Relaxed surfaces of BSb4Cu15S20 (I-4)

Miller indices refer to the conventional cell with roughly a = 11.9 Å, c = 10.6 Å. A slab's termination, or an adsorbate's site, needn't be the most stable one. Unless it was free, the lattice is the bulk crystal's, which may come from another functional.

A (310) slab (3 B, 45 Cu, 60 S and 12 Sb atoms), relaxed in r2SCAN with the first 60 atoms held:
120
Lattice="10.6163 0 0 -5.3081 18.6846 0 0 0 24.0146" pbc="T T F"
S 0.98 14.891 5.907
S 1.429 0.042 5.957
S 6.776 3.617 6.034
S 6.695 11.222 6.011
S -3.962 14.946 5.988
S 1.476 3.895 6.115
S 1.54 7.655 6.116
S 1.586 11.361 6.064
S 1.454 18.443 6.054
S 6.384 7.439 6.452
Cu -2.995 16.851 6.546
Cu 7.646 1.711 6.553
Cu 2.325 1.895 6.568
Cu 7.462 9.326 6.649
Cu -2.965 13.064 6.58
Cu 7.447 5.544 6.681
Cu 2.445 5.797 6.708
Cu 2.573 9.482 6.671
Cu 2.277 16.374 6.75
Cu 2.324 13.465 6.761
Cu 5.454 3.903 7.808
Cu 0.127 7.493 7.811
Cu -5.156 18.658 7.765
Sb 5.322 0.033 7.947
Cu 5.478 11.06 7.868
Sb 0.07 11.169 7.919
S 9.306 1.729 8.018
S 3.976 2.094 8.009
Sb 0.042 3.788 8.033
S -1.399 5.778 7.986
B 5.313 7.469 8.021
S -1.408 9.191 7.969
S -1.324 13.169 8.037
Cu 0.2 14.937 8.035
Sb 5.339 14.898 7.998
S -1.352 16.704 8.013
S 4.199 5.843 8.054
S 4.239 9.117 8.064
S 3.958 12.898 8.123
S 3.938 16.894 8.092
S 6.437 7.489 9.627
S -3.863 18.624 9.715
S 6.67 3.732 9.795
Cu 2.796 5.665 9.814
Cu 7.808 5.701 9.838
S 1.436 7.485 9.781
Cu 2.809 9.297 9.788
Cu 7.82 9.272 9.824
S 6.748 11.28 9.833
Cu 2.654 1.868 9.884
Cu 7.962 1.868 9.884
S 1.44 11.142 9.935
Cu 2.512 13.15 9.944
Cu 2.5 16.72 9.93
S 6.67 0.005 9.973
Cu -2.5 13.125 9.98
S -3.872 14.936 9.987
Cu -2.512 16.756 9.954
S 1.446 3.797 10.053
S 1.129 14.932 10.141
Cu 5.329 7.449 11.633
S -1.456 5.558 11.684
Sb -0.014 7.52 11.723
S -1.444 9.499 11.681
Cu -0.024 11.339 11.734
B -0.016 14.942 11.725
S 3.86 16.706 11.739
Sb -5.272 18.657 11.708
S 3.868 1.698 11.82
S 9.23 1.954 11.753
Sb 5.306 3.676 11.807
Cu 0.005 3.778 11.829
S 3.893 5.659 11.819
S 3.922 9.252 11.772
Sb 5.325 11.251 11.799
S 3.845 13.2 11.775
S -1.141 13.329 11.776
Cu 5.293 14.949 11.769
S -1.16 16.55 11.761
Cu -0.056 18.535 11.805
S 1.108 14.965 13.326
S 6.663 7.458 13.495
S 6.642 0.023 13.591
S 1.321 11.225 13.556
Cu -2.486 13.189 13.642
Cu 2.513 13.206 13.642
S -3.948 14.948 13.559
Cu -2.505 16.716 13.622
Cu 2.519 16.727 13.6
Cu 8.021 5.634 13.74
S 1.446 7.48 13.704
Cu -2.631 9.335 13.665
Cu 2.68 9.389 13.707
S -3.811 18.614 13.679
Cu 8.03 1.817 13.776
Cu 2.646 1.865 13.793
S 1.255 3.728 13.755
S 6.75 3.726 13.783
Cu 2.655 5.582 13.776
S 6.804 11.286 13.752
B -0.243 3.727 14.825
Cu 10.238 0.119 14.943
Cu -0.392 7.327 15.001
Cu 4.947 11.292 15.041
Cu -0.431 14.908 14.966
Cu 4.943 3.739 15.098
S 9.562 2.191 15.429
S -1.088 5.253 15.411
S 3.885 16.895 15.413
S -1.364 9.245 15.531
S 3.85 13.177 15.487
S 3.939 5.646 15.625
S 3.964 9.37 15.565
S -1.357 12.999 15.603
S -1.359 16.827 15.575
S 3.913 1.857 15.654
Sb 5.542 7.495 15.727
Sb 5.432 15.021 15.737
Sb 5.515 0.006 15.81
Sb 0.211 11.129 15.775
